Relaxed surfaces of HfZr2O6 (Pca21)

Miller indices refer to the conventional cell with roughly a = 5.3 Å, b = 15.2 Å, c = 5.1 Å. A slab's termination, or an adsorbate's site, needn't be the most stable one. Unless it was free, the lattice is the bulk crystal's, which may come from another functional.

A (110) slab (12 Hf, 72 O and 24 Zr atoms), relaxed in r2SCAN with the first 50 atoms held:
108
Lattice="5.0845 0 0 0 16.0663 0 0 0 30.4456" pbc="T T F"
O 0.547 3.772 11.868
O 5.083 1.313 11.965
Hf 1.272 5.647 12.147
O 2.541 1.383 12.165
Zr 1.261 13.533 12.189
O 3.092 14.659 12.37
O 0.55 10.061 12.481
Hf 3.814 3.007 12.704
O 5.083 7.271 12.686
Zr 3.803 11.187 12.662
O 2.541 7.34 12.887
O 3.089 4.882 12.983
O 0.55 15.063 13.534
O 5.082 12.582 13.637
Zr 1.26 0.892 13.792
O 2.54 12.649 13.829
Zr 1.26 8.735 13.859
O 3.093 9.859 14.038
O 0.547 5.282 14.135
O 5.079 2.537 14.335
Hf 3.814 6.401 14.316
Zr 3.803 14.292 14.374
O 2.537 2.604 14.528
O 3.093 0.121 14.63
O 0.551 10.263 15.202
O 5.079 7.78 15.305
Hf 1.272 3.984 15.516
O 2.537 7.847 15.497
Zr 1.261 12.158 15.458
O 3.089 5.103 15.698
O 0.551 0.526 15.795
Zr 3.802 1.65 15.974
Zr 3.802 9.493 16.04
O 5.082 13.802 16.004
O 2.54 13.869 16.196
O 3.092 11.388 16.298
O 0.547 5.503 16.849
O 5.083 3.044 16.946
O 2.541 3.114 17.146
Hf 1.272 7.378 17.128
Zr 1.261 15.264 17.171
O 3.092 0.323 17.352
O 0.55 11.792 17.462
Zr 3.803 12.917 17.643
Hf 3.814 4.738 17.686
O 5.083 9.001 17.667
O 2.541 9.071 17.868
O 3.089 6.613 17.964
O 0.55 0.728 18.515
O 5.082 14.313 18.618
O 0.438 7.931 7.466
O 2.74 5.443 8.087
O 0.113 13.781 8.123
Zr 4.458 9.394 8.325
O 0.441 11.021 8.637
Zr 1.537 6.86 8.764
O 3.015 11.006 8.879
Zr 1.124 15.247 8.999
O 0.36 3.538 9.095
O 2.973 8.221 9.098
O 4.994 0.746 9.413
Zr 4.078 12.674 9.365
Hf 3.884 4.654 9.507
O 2.382 0.811 9.621
O 2.864 14.347 9.585
O 0.342 8.778 10.016
O 0.067 6.142 10.209
Hf 1.141 2.234 10.412
Zr 1.488 10.586 10.37
O 2.591 6.174 10.613
O 2.995 3.359 10.679
O 0.323 14.663 10.75
Zr 3.712 0.008 10.935
O 0.073 12.064 11.007
Zr 3.814 7.782 11.117
O 2.593 12.155 11.258
O 3.074 9.623 11.362
Zr 1.18 2.653 18.748
Zr 1.327 10.544 18.848
O 2.579 14.355 18.8
O 0.435 6.938 19.079
O 3.071 11.677 19.074
O 4.974 4.215 19.318
Hf 3.849 8.151 19.263
O 2.427 4.278 19.537
Zr 3.987 15.883 19.451
O 2.762 1.666 19.857
O 0.067 9.515 20.134
O 0.51 12.072 20.221
Hf 1.067 5.593 20.529
Zr 1.607 13.79 20.509
O 2.721 7.026 20.622
O 2.602 9.696 20.639
O 0.264 2.168 20.751
O 0.37 15.335 21.028
Zr 3.617 3.403 21.132
O 2.899 15.436 21.124
Zr 4.003 11.217 21.154
Zr 1.674 0.91 21.492
O 0.144 7.3 21.716
O 2.829 12.705 21.685
O 4.793 4.861 21.865
Hf 1.219 8.958 21.964
O 2.301 4.945 22.083
Hf 3.477 6.518 22.383
O 2.824 2.162 22.479
O 0.025 10.356 22.619
O 2.489 8.013 23.204

A (100) slab (8 Hf, 48 O and 16 Zr atoms), relaxed in r2SCAN with the first 24 atoms held:
72
Lattice="5.0845 0 0 0 15.1763 0 0 0 25.343" pbc="T T F"
Zr 3.802 3.693 11.19
Zr 3.803 8.774 11.191
Hf 3.814 13.838 11.183
Hf 1.272 1.338 11.523
Zr 1.261 6.402 11.515
Zr 1.26 11.483 11.517
O 3.089 0.341 12.062
O 3.092 5.399 12.055
O 3.093 10.48 12.055
O 5.083 2.695 12.565
O 5.082 7.776 12.57
O 5.079 12.859 12.57
O 2.541 2.695 12.778
O 2.54 7.776 12.773
O 2.537 12.859 12.774
O 0.547 0.341 13.281
O 0.55 5.399 13.288
O 0.551 10.48 13.288
Hf 3.814 1.338 13.82
Zr 3.803 6.402 13.828
Zr 3.802 11.483 13.826
Zr 1.26 3.693 14.153
Zr 1.261 8.774 14.152
Hf 1.272 13.838 14.16
O 2.533 2.463 7.662
O 2.509 7.538 7.659
O 2.469 12.617 7.671
O 0.144 0.027 7.887
O 0.15 5.066 7.864
O 0.137 10.148 7.862
Hf 3.795 1.284 8.624
Zr 3.785 6.347 8.601
Zr 3.77 11.434 8.59
Zr 1.324 3.718 8.758
Zr 1.313 8.808 8.766
Hf 1.314 13.875 8.804
O 2.894 4.792 9.438
O 2.892 9.88 9.433
O 2.905 14.921 9.454
O 5.068 2.391 9.746
O 5.063 7.474 9.735
O 5.052 12.558 9.733
O 2.536 2.361 10.245
O 2.534 7.45 10.244
O 2.527 12.529 10.251
O 0.444 4.775 10.61
O 0.445 9.857 10.61
O 0.452 14.907 10.615
O 2.986 4.775 14.733
O 2.987 9.857 14.733
O 2.994 14.907 14.728
O 5.078 2.361 15.098
O 5.076 7.45 15.099
O 5.07 12.529 15.092
O 2.525 2.391 15.597
O 2.521 7.474 15.608
O 2.509 12.558 15.61
O 0.352 4.792 15.905
O 0.35 9.88 15.91
O 0.363 14.921 15.889
Hf 3.856 13.875 16.539
Zr 3.867 3.718 16.585
Zr 3.855 8.808 16.577
Hf 1.252 1.284 16.719
Zr 1.242 6.347 16.742
Zr 1.228 11.434 16.753
O 2.686 0.027 17.456
O 2.692 5.066 17.479
O 2.679 10.148 17.481
O 5.075 2.463 17.681
O 5.051 7.538 17.685
O 5.011 12.617 17.672

A (131) slab (16 Hf, 96 O and 32 Zr atoms), relaxed in r2SCAN with the first 63 atoms held:
144
Lattice="7.3252 0 0 3.2624 18.7322 0 0 0 26.0847" pbc="T T F"
O 3.056 2.505 10.869
O 6.587 8.77 10.882
O 2.791 14.973 10.859
Zr 1.04 3.424 11.301
Hf 4.555 9.671 11.306
Zr 8.098 15.895 11.287
Zr 2.938 0.43 11.394
Zr 6.467 6.693 11.405
Hf 2.657 12.912 11.393
Zr 4.935 3.292 11.483
Hf 8.463 9.533 11.497
Zr 4.671 15.762 11.471
Zr 6.833 0.298 11.576
O 4.806 5.325 11.583
Zr 3.04 6.56 11.589
O 8.333 11.557 11.565
Hf 6.565 12.774 11.584
O 4.54 17.796 11.57
O 4.954 1.128 12.131
O 8.485 7.387 12.147
O 4.689 13.597 12.116
O 1.145 1.515 12.237
O 4.675 7.78 12.25
O 8.199 13.987 12.222
O 2.154 4.754 12.373
O 5.691 10.98 12.362
O 9.214 17.224 12.359
O 2.906 9.931 12.648
O 6.438 16.154 12.641
O 6.705 3.684 12.654
O 4.053 3.113 13.444
O 7.589 9.354 13.445
O 3.786 15.582 13.431
O 3.043 0.138 13.5
O 6.568 6.401 13.511
O 2.777 12.608 13.484
O 6.852 0.359 13.834
O 3.058 6.624 13.847
O 6.587 12.827 13.824
Zr 4.836 1.278 14.267
Hf 8.351 7.525 14.272
Zr 4.569 13.75 14.252
Zr 1.406 1.147 14.449
Zr 2.937 4.547 14.37
Hf 6.453 10.767 14.358
Zr 8.467 13.617 14.436
Zr 9.996 17.016 14.359
O 1.277 3.18 14.549
Hf 4.934 7.387 14.463
O 4.804 9.411 14.53
Hf 3.036 10.628 14.549
O 8.336 15.65 14.535
Zr 6.567 16.885 14.541
Zr 6.836 4.414 14.554
O 4.956 5.242 15.113
O 8.485 11.452 15.081
O 4.687 17.714 15.097
O 1.146 5.634 15.215
O 4.67 11.841 15.188
O 8.203 18.102 15.203
O 5.95 2.609 15.338
O 2.162 8.834 15.328
O 5.684 15.079 15.325
O 0.196 1.053 7.454
O 3.739 7.328 7.46
O 7.222 13.54 7.486
O 2.798 4.345 7.56
O 6.324 10.6 7.576
O 9.862 16.784 7.569
O 6.641 4.484 7.676
O 2.868 10.731 7.686
O 6.368 16.947 7.677
O 4.694 1.222 8.112
O 8.227 7.487 8.121
O 4.418 13.697 8.151
Zr 4.421 5.65 8.334
Zr 4.157 18.111 8.329
Zr 6.51 2.518 8.42
Zr 2.716 8.78 8.428
Hf 7.911 11.888 8.369
Hf 6.233 15.003 8.438
Zr 1.057 5.336 8.464
Hf 4.579 11.573 8.494
Zr 8.118 17.798 8.451
Zr 3.085 2.524 8.706
Zr 6.616 8.783 8.718
Hf 2.815 14.989 8.73
O 1.157 3.231 9.14
O 8.208 15.689 9.128
O 4.69 9.488 9.167
O 2.214 0.628 9.268
O 4.721 3.638 9.251
O 5.749 6.888 9.281
O 8.252 9.901 9.266
O 9.264 13.11 9.28
O 4.457 16.1 9.25
O 2.863 5.865 9.62
O 6.371 12.076 9.646
O 9.917 18.325 9.611
O 7.34 17.744 10.341
O 6.561 2.247 10.439
O 7.611 5.279 10.357
O 3.796 11.506 10.372
O 6.298 14.707 10.436
O 2.759 8.512 10.455
O 3.212 1.575 15.528
O 6.731 7.817 15.527
O 2.945 14.046 15.515
O 0.572 1.033 16.327
O 4.088 7.262 16.319
O 6.539 10.412 16.344
O 7.63 13.5 16.315
O 2.997 4.2 16.356
O 10.061 16.674 16.355
O 3.059 10.666 16.734
O 6.587 16.926 16.747
O 6.864 4.463 16.753
Zr 6.677 2.447 17.329
Hf 2.869 8.662 17.299
Zr 6.409 14.906 17.316
O 5.101 0.996 17.445
Hf 1.521 5.156 17.397
Hf 4.787 5.408 17.376
O 1.291 7.228 17.418
Zr 5.048 11.374 17.401
Zr 8.327 11.611 17.372
O 4.833 13.46 17.424
Zr 8.574 17.638 17.411
Zr 4.53 17.87 17.383
Zr 3.243 2.15 17.517
Hf 6.776 8.376 17.497
Zr 2.974 14.616 17.506
O 4.82 9.321 18.049
O 1.295 3.135 18.084
O 4.881 3.4 18.066
O 8.412 9.597 18.07
O 8.35 15.588 18.077
O 4.611 15.851 18.076
O 2.539 0.436 18.227
O 6.057 6.68 18.213
O 2.274 12.904 18.22
O 3.147 5.647 18.452
O 6.68 11.849 18.46
O 10.21 18.108 18.469

A (120) slab (12 Hf, 72 O and 24 Zr atoms), relaxed in r2SCAN:
108
Lattice="5.0845 0 0 0 18.481 0 0 0 27.8372" pbc="T T F"
O 0.165 15.547 7.242
O 0.033 0.393 7.675
Zr 1.195 17.171 7.699
O 2.489 0.419 7.868
O 0.363 9.894 7.96
O 2.807 3.235 8.314
Hf 1.303 1.963 8.514
O 0.383 13.009 8.513
O 2.936 16.461 8.483
Zr 4.316 11.374 8.584
O 2.954 13.099 8.621
Zr 4.136 14.756 8.734
O 0.32 3.878 8.955
O 5.039 7.248 9.078
Hf 1.218 5.712 9.247
O 2.434 7.456 9.271
Zr 3.792 18.413 9.323
O 0.407 17.084 9.536
Zr 1.173 9.024 9.578
O 2.891 10.33 9.602
O 5.031 1.516 10.063
Hf 3.749 3.332 10.108
O 2.997 5.202 10.127
O 2.481 1.587 10.189
Zr 1.517 12.984 10.239
O 0.308 11.081 10.329
O 0.169 14.641 10.463
O 2.689 14.739 10.704
Hf 3.756 7.065 10.802
O 0.469 5.8 11.058
O 3.106 17.496 11.069
O 5.05 8.66 11.337
Zr 1.374 16.323 11.265
O 3.167 12.327 11.378
O 2.498 8.712 11.572
Zr 3.741 10.397 11.649
Zr 1.226 1.605 11.913
O 5.063 3.322 11.948
O 2.513 3.397 12.149
O 0.585 18.154 12.085
O 0.634 12.999 12.326
Zr 3.941 14.147 12.283
O 3.043 6.165 12.571
Hf 1.28 4.98 12.738
O 0.071 15.786 12.845
O 3.088 1.054 12.924
O 2.607 15.938 13.048
Zr 3.857 17.651 13.093
Hf 1.252 8.692 13.286
O 5.079 10.418 13.299
O 0.495 6.833 13.518
O 2.533 10.546 13.486
Zr 3.803 2.891 13.765
O 0.557 1.762 13.912
O 3.1 13.284 13.925
Zr 1.261 12.155 14.072
O 3.037 8.213 14.319
O 5.075 4.5 14.351
O 2.537 4.628 14.538
Hf 3.794 6.354 14.551
Zr 1.315 15.877 14.745
O 0.065 17.589 14.789
O 0.546 13.992 14.913
O 2.613 17.741 14.992
Hf 3.822 10.067 15.1
O 0.5 8.881 15.266
O 3.176 2.047 15.512
Zr 1.399 0.899 15.555
O 5.055 11.649 15.689
O 3.127 15.373 15.753
O 2.52 11.724 15.889
Zr 3.768 13.441 15.925
Zr 1.199 4.649 16.188
O 5.041 6.334 16.265
O 0.625 2.719 16.46
O 2.508 6.387 16.501
Zr 3.916 17.205 16.572
O 3.011 9.246 16.779
O 0.564 16.032 16.768
Hf 1.214 7.981 17.035
O 0.147 0.307 17.133
O 2.711 0.405 17.374
O 2.85 3.965 17.508
Zr 4.059 2.062 17.598
O 5.023 13.459 17.649
O 0.455 9.844 17.71
Hf 1.207 11.714 17.729
O 2.489 13.53 17.774
O 0.348 4.716 18.235
Zr 3.716 6.022 18.259
O 2.95 16.444 18.301
Zr 1.249 15.114 18.515
O 4.977 7.591 18.566
Hf 3.76 9.334 18.59
O 2.497 7.799 18.76
O 2.862 11.169 18.882
Zr 1.594 0.291 19.103
O 0.412 1.947 19.217
O 2.926 2.037 19.324
Zr 1.774 3.672 19.253
Hf 3.845 13.083 19.324
O 0.393 17.066 19.354
O 0.265 11.812 19.523
O 2.905 5.152 19.877
O 5.032 14.627 19.969
Zr 3.737 16.357 20.138
O 2.575 14.653 20.162
O 2.707 17.98 20.595
